Relaxed structures from a DFT study of one N atom on free-standing pristine graphene

They can include metastable forms, forms that only their symmetry keeps from distorting, and reference structures, such as a clean host or a free molecule. Many lattices were held, and may come from another functional. Learned potentials proposed many of the starting structures, and made any amorphous part.

A sheet (72 C and 1 N atoms, net moment 1 μB), relaxed in r2SCAN+rVV10:
73
Lattice="14.7365 0 0 -7.3683 12.7622 0 0 0 14" pbc="T T F"
C 6.139 0.706 6.092
C 8.593 0.71 6.076
C 4.907 1.416 6.126
C 7.366 1.417 6.072
C 9.82 1.421 6.102
C 2.455 2.844 6.145
C 4.909 2.837 6.092
C 7.367 2.836 6.073
C 9.822 2.835 6.102
C 3.684 3.548 6.094
C 6.137 3.544 6.072
C 8.593 3.544 6.085
C 11.052 3.545 6.123
C -1.228 4.962 6.123
C 1.226 4.967 6.102
C 3.684 4.965 6.073
C 6.139 4.961 6.076
C 8.593 4.962 6.102
C 11.052 4.963 6.117
C -2.458 5.672 6.117
C 0.001 5.673 6.102
C 2.455 5.674 6.075
C 4.91 5.671 6.073
C 7.368 5.668 6.102
C 9.823 5.673 6.123
C -2.458 7.091 6.123
C 0.001 7.092 6.085
C 2.457 7.091 6.071
C 4.91 7.088 6.094
C -1.228 7.801 6.102
C 1.227 7.8 6.073
C 3.685 7.798 6.092
C 6.139 7.792 6.145
C -1.226 9.214 6.103
C 1.228 9.218 6.072
C 3.687 9.22 6.125
C 0.001 9.926 6.076
C 2.454 9.929 6.092
C -2.451 11.341 6.146
C 0.001 11.344 6.073
C 2.452 11.344 6.094
C -1.226 12.054 6.095
C 1.225 12.054 6.073
C 3.676 12.057 6.146
C 3.689 0.712 6.212
C 11.05 0.711 6.153
C 2.456 1.429 6.235
C 12.275 1.419 6.214
C 0.001 2.84 6.215
C 12.277 2.836 6.169
C -1.228 3.548 6.17
C 1.226 3.548 6.153
C 7.368 7.087 6.153
C 9.823 7.088 6.17
C -3.683 7.799 6.17
C 8.593 7.795 6.215
C -3.681 9.216 6.215
C 6.138 9.206 6.234
C -2.455 9.925 6.153
C 4.905 9.923 6.211
C 4.901 11.348 6.236
C -3.675 12.049 6.236
C 13.497 0.704 6.342
C 0.009 1.425 6.343
C 8.585 9.21 6.343
C -4.903 9.932 6.343
C 1.235 0.753 6.387
C 7.359 9.883 6.387
C -4.872 11.329 6.388
C 6.098 12.069 6.387
C 7.315 11.314 6.681
C -6.089 12.084 6.681
N -6.756 11.699 7.929

A sheet (72 C and 1 N atoms, net moment 3 μB), relaxed in r2SCAN+rVV10:
73
Lattice="14.7365 0 0 -7.3683 12.7622 0 0 0 14" pbc="T T F"
C 1.227 0.709 5.537
C 3.683 0.709 5.54
C 6.139 0.709 5.546
C 13.507 0.709 5.544
C -0.001 1.418 5.541
C 2.455 1.418 5.539
C 4.911 1.418 5.543
C 7.367 1.418 5.549
C 12.279 1.418 5.55
C -0.001 2.836 5.546
C 2.455 2.836 5.543
C 4.911 2.836 5.545
C 7.367 2.836 5.549
C 1.227 3.545 5.546
C 3.683 3.545 5.545
C 6.139 3.545 5.547
C 1.227 4.963 5.548
C 3.683 4.963 5.547
C 6.139 4.963 5.547
C 8.595 4.963 5.549
C -0.001 5.672 5.55
C 2.455 5.672 5.548
C 4.911 5.672 5.547
C 7.367 5.672 5.547
C 9.823 5.672 5.548
C -2.457 7.09 5.547
C -0.001 7.09 5.549
C 2.455 7.09 5.549
C 4.911 7.09 5.547
C 7.367 7.09 5.545
C 9.823 7.09 5.545
C -3.686 7.799 5.544
C -1.229 7.799 5.548
C 1.227 7.799 5.549
C 3.683 7.799 5.548
C 6.139 7.799 5.545
C 8.595 7.799 5.543
C -3.685 9.217 5.541
C -1.229 9.217 5.546
C 1.227 9.217 5.55
C 3.683 9.217 5.549
C 6.139 9.217 5.544
C 8.595 9.217 5.54
C -4.914 9.926 5.539
C -2.458 9.926 5.543
C -0.001 9.926 5.548
C 4.911 9.926 5.547
C 7.367 9.926 5.541
C -4.913 11.344 5.537
C -2.457 11.344 5.542
C -0.001 11.344 5.548
C 4.911 11.344 5.548
C 7.367 11.344 5.539
C -6.142 12.053 5.535
C -3.686 12.053 5.539
C -1.229 12.053 5.545
C 6.139 12.053 5.543
C 8.595 0.709 5.552
C 11.051 0.709 5.552
C 9.823 1.418 5.553
C 9.823 2.836 5.553
C 12.279 2.836 5.552
C -1.229 3.545 5.55
C 8.595 3.545 5.551
C 11.051 3.545 5.553
C -1.229 4.963 5.551
C 11.051 4.963 5.551
C -2.458 5.672 5.55
C 2.455 9.926 5.55
C 2.455 11.344 5.551
C 1.227 12.053 5.551
C 3.683 12.053 5.551
N -7.367 12.76 8.465

A sheet (72 C and 1 N atoms, net moment 3 μB), relaxed in r2SCAN+rVV10:
73
Lattice="14.7365 0 0 -7.3683 12.7622 0 0 0 14" pbc="T T F"
C -1.229 9.218 5.948
C 1.226 9.218 5.947
C -0.001 9.926 5.943
C -0.001 11.344 5.948
C 3.687 0.706 6.04
C 6.14 0.708 5.98
C 8.595 0.709 5.978
C 11.047 0.706 6.038
C 4.913 1.417 6.013
C 7.367 1.418 5.982
C 9.821 1.417 6.011
C 4.912 2.834 6.031
C 7.367 2.835 5.998
C 9.822 2.834 6.03
C 6.137 3.544 6.011
C 8.596 3.544 6.01
C -1.228 4.969 6.04
C 1.226 4.969 6.04
C 3.682 4.965 6.03
C 6.139 4.963 6.012
C 8.595 4.963 6.012
C 11.052 4.965 6.03
C -2.457 5.675 6.012
C -0.001 5.675 6.014
C 2.455 5.675 6.011
C 4.909 5.672 6.009
C 7.367 5.672 6.008
C 9.825 5.672 6.01
C -2.457 7.091 5.979
C -0.001 7.094 5.972
C 2.455 7.091 5.977
C 4.91 7.091 5.995
C 7.367 7.091 6.01
C 9.824 7.091 5.997
C -3.685 7.799 5.981
C -1.229 7.8 5.962
C 1.226 7.8 5.961
C 3.683 7.799 5.979
C 6.138 7.801 6.007
C 8.595 7.801 6.008
C -3.684 9.217 5.978
C 3.682 9.217 5.976
C 6.137 9.217 6.027
C 8.597 9.217 6.028
C -4.911 9.925 6.01
C -2.456 9.926 5.962
C 2.454 9.926 5.959
C 4.909 9.925 6.008
C -4.908 11.342 6.039
C -2.454 11.342 5.973
C 2.452 11.343 5.97
C 4.906 11.342 6.036
C -3.683 12.052 6.014
C -1.229 12.052 5.962
C 1.226 12.052 5.961
C 3.68 12.052 6.011
C 2.458 1.41 6.135
C 12.276 1.41 6.133
C 2.458 2.838 6.137
C 12.276 2.838 6.136
C 3.678 3.542 6.067
C 11.056 3.542 6.067
C -1.224 3.552 6.134
C 1.222 3.552 6.135
C 7.367 9.932 6.064
C 7.367 11.34 6.134
C -6.133 12.054 6.133
C 6.13 12.054 6.131
C 1.258 0.691 6.211
C 13.476 0.691 6.21
C -0.001 2.872 6.213
C -0.002 1.418 6.57
N -0.002 1.417 8.057
